Relaxed structures from a DFT study of interstitial Hf in Si (Fd-3m)

They can include metastable forms and reference structures, such as a clean host or a free molecule. Learned potentials proposed many of the starting structures, and made any amorphous part.

A periodic cell (HfSi216, net moment 2 μB), relaxed in HSE06:
217
Lattice="16.3327 0 0 0 0 16.3327 0 -16.3327 0" pbc="T T T"
Si 6.125 -15.653 0.68
Si 0.687 -15.643 0.69
Si 3.406 -12.927 0.683
Si 8.83 -12.913 0.665
Si 14.301 -12.924 0.69
Si 0.684 -10.205 0.683
Si 6.12 -10.205 0.68
Si 11.569 -10.208 0.68
Si 3.406 -7.491 0.68
Si 8.841 -7.494 0.683
Si 14.291 -7.486 0.68
Si 0.699 -4.781 0.665
Si 6.117 -4.77 0.683
Si 11.552 -4.784 0.698
Si 8.827 -2.059 0.698
Si 3.403 -2.042 0.68
Si 11.443 -15.578 0.755
Si 14.366 -2.168 0.755
Si 4.766 -14.291 2.042
Si 15.654 -14.289 2.043
Si 2.042 -11.569 2.043
Si 7.479 -11.561 2.043
Si 12.936 -11.561 2.042
Si 4.764 -8.847 2.044
Si 10.208 -8.85 2.043
Si 15.653 -8.845 2.042
Si 2.05 -6.132 2.043
Si 7.485 -6.126 2.042
Si 12.925 -6.136 2.046
Si 4.762 -3.403 2.043
Si 10.203 -3.408 2.044
Si 2.051 -0.675 2.042
Si 7.475 -0.687 2.046
Si 10.15 -14.224 2.108
Si 15.719 -3.461 2.108
Si 12.936 -0.675 2.083
Si 3.406 -15.65 3.406
Si 8.83 -15.668 3.42
Si 14.301 -15.643 3.409
Si 0.682 -12.929 3.403
Si 6.125 -12.93 3.403
Si 11.587 -12.906 3.426
Si 3.403 -10.208 3.403
Si 8.847 -10.207 3.403
Si 14.294 -10.205 3.406
Si 0.681 -7.487 3.403
Si 6.125 -7.486 3.403
Si 11.568 -7.494 3.41
Si 3.404 -4.764 3.403
Si 8.846 -4.766 3.404
Si 14.276 -4.781 3.42
Si 0.705 -2.024 3.426
Si 6.117 -2.043 3.41
Si 11.563 -2.048 3.403
Si 2.042 -14.29 4.764
Si 7.479 -14.29 4.771
Si 12.936 -14.291 4.772
Si 4.764 -11.569 4.764
Si 10.207 -11.557 4.775
Si 15.654 -11.569 4.764
Si 2.043 -8.847 4.764
Si 7.486 -8.846 4.765
Si 12.931 -8.85 4.767
Si 4.765 -6.125 4.765
Si 10.207 -6.126 4.764
Si 15.654 -6.132 4.771
Si 2.054 -3.404 4.775
Si 7.485 -3.404 4.764
Si 12.925 -3.402 4.769
Si 4.762 -0.68 4.767
Si 10.209 -0.686 4.769
Si 15.653 -0.675 4.772
Si 0.684 -15.65 6.128
Si 6.12 -15.653 6.128
Si 11.569 -15.653 6.125
Si 3.403 -12.93 6.124
Si 8.847 -12.929 6.126
Si 14.294 -12.927 6.128
Si 0.681 -10.208 6.124
Si 6.125 -10.208 6.125
Si 11.571 -10.201 6.132
Si 3.403 -7.486 6.125
Si 8.847 -7.486 6.126
Si 14.291 -7.491 6.128
Si 0.682 -4.764 6.126
Si 6.126 -4.764 6.126
Si 11.568 -4.767 6.127
Si 3.41 -2.04 6.132
Si 8.844 -2.043 6.127
Si 14.291 -2.042 6.125
Si 4.764 -14.289 7.486
Si 10.208 -14.29 7.483
Si 15.653 -14.291 7.487
Si 2.043 -11.569 7.485
Si 7.486 -11.568 7.486
Si 12.931 -11.565 7.483
Si 4.765 -8.847 7.486
Si 10.207 -8.844 7.489
Si 15.655 -8.847 7.486
Si 2.043 -6.125 7.486
Si 7.486 -6.125 7.486
Si 12.931 -6.129 7.483
Si 4.767 -3.404 7.489
Si 10.208 -3.403 7.486
Si 15.654 -3.403 7.483
Si 2.046 -0.68 7.483
Si 7.483 -0.681 7.483
Si 12.931 -0.68 7.485
Si 3.406 -15.653 8.841
Si 14.291 -15.653 8.846
Si 8.841 -15.65 8.839
Si 0.681 -12.93 8.846
Si 6.125 -12.929 8.847
Si 11.568 -12.923 8.839
Si 3.403 -10.208 8.847
Si 8.847 -10.207 8.847
Si 14.291 -10.205 8.841
Si 0.682 -7.486 8.847
Si 6.126 -7.486 8.847
Si 11.572 -7.487 8.846
Si 3.404 -4.764 8.847
Si 8.848 -4.763 8.846
Si 14.294 -4.77 8.839
Si 0.688 -2.043 8.839
Si 6.124 -2.04 8.846
Si 11.57 -2.041 8.845
Si 2.05 -14.29 10.2
Si 7.485 -14.291 10.207
Si 12.925 -14.286 10.196
Si 4.765 -11.568 10.207
Si 10.207 -11.568 10.206
Si 15.654 -11.561 10.2
Si 2.043 -8.846 10.207
Si 7.486 -8.847 10.208
Si 12.931 -8.85 10.204
Si 4.765 -6.125 10.208
Si 10.208 -6.129 10.203
Si 15.653 -6.126 10.207
Si 2.043 -3.404 10.206
Si 7.482 -3.403 10.203
Si 12.937 -3.408 10.196
Si 4.761 -0.681 10.204
Si 10.203 -0.674 10.196
Si 15.658 -0.687 10.196
Si 11.552 -15.634 11.548
Si 14.31 -2.059 11.548
Si 0.699 -15.668 11.551
Si 6.117 -15.65 11.563
Si 3.404 -12.929 11.569
Si 8.845 -12.928 11.567
Si 14.276 -12.913 11.551
Si 0.682 -10.207 11.569
Si 6.126 -10.207 11.569
Si 11.568 -10.206 11.566
Si 3.404 -7.486 11.569
Si 8.848 -7.486 11.569
Si 14.294 -7.494 11.563
Si 0.683 -4.766 11.567
Si 6.125 -4.763 11.569
Si 11.587 -4.778 11.555
Si 3.405 -2.043 11.566
Si 8.833 -2.024 11.554
Si 12.949 -0.662 12.826
Si 4.762 -14.29 12.93
Si 10.203 -14.288 12.925
Si 15.719 -14.224 12.871
Si 2.054 -11.558 12.929
Si 7.485 -11.568 12.929
Si 12.925 -11.564 12.931
Si 4.767 -8.844 12.929
Si 10.208 -8.847 12.93
Si 15.654 -8.85 12.93
Si 2.043 -6.126 12.929
Si 7.482 -6.129 12.929
Si 12.937 -6.137 12.925
Si 10.158 -3.453 12.88
Si 4.765 -3.403 12.93
Si 15.656 -3.408 12.925
Si 2.048 -0.686 12.931
Si 7.474 -0.674 12.925
Si 14.366 -15.578 14.165
Si 11.495 -2.116 14.217
Si 3.403 -15.653 14.291
Si 8.827 -15.634 14.274
Si 0.705 -12.906 14.309
Si 6.117 -12.923 14.29
Si 11.563 -12.93 14.284
Si 3.41 -10.201 14.292
Si 8.844 -10.206 14.289
Si 14.291 -10.208 14.291
Si 0.688 -7.494 14.29
Si 6.124 -7.487 14.293
Si 11.57 -7.487 14.291
Si 3.405 -4.767 14.289
Si 8.833 -4.778 14.309
Si 14.31 -4.785 14.274
Si 0.681 -2.048 14.284
Si 6.124 -2.041 14.291
Si 7.475 -14.286 15.646
Si 10.209 -11.564 15.646
Si 15.657 -6.136 15.646
Si 2.047 -3.402 15.646
Hf 12.922 -0.689 15.644
Si 2.051 -14.291 15.657
Si 12.936 -14.249 15.658
Si 4.762 -11.565 15.653
Si 15.653 -11.561 15.657
Si 2.046 -8.85 15.653
Si 7.483 -8.85 15.652
Si 12.931 -8.848 15.652
Si 4.761 -6.129 15.652
Si 10.203 -6.137 15.658
Si 12.95 -3.507 15.671
Si 7.474 -3.408 15.658
Si 4.763 -0.68 15.652
Si 10.104 -0.661 15.671
Si 15.695 -0.675 15.658
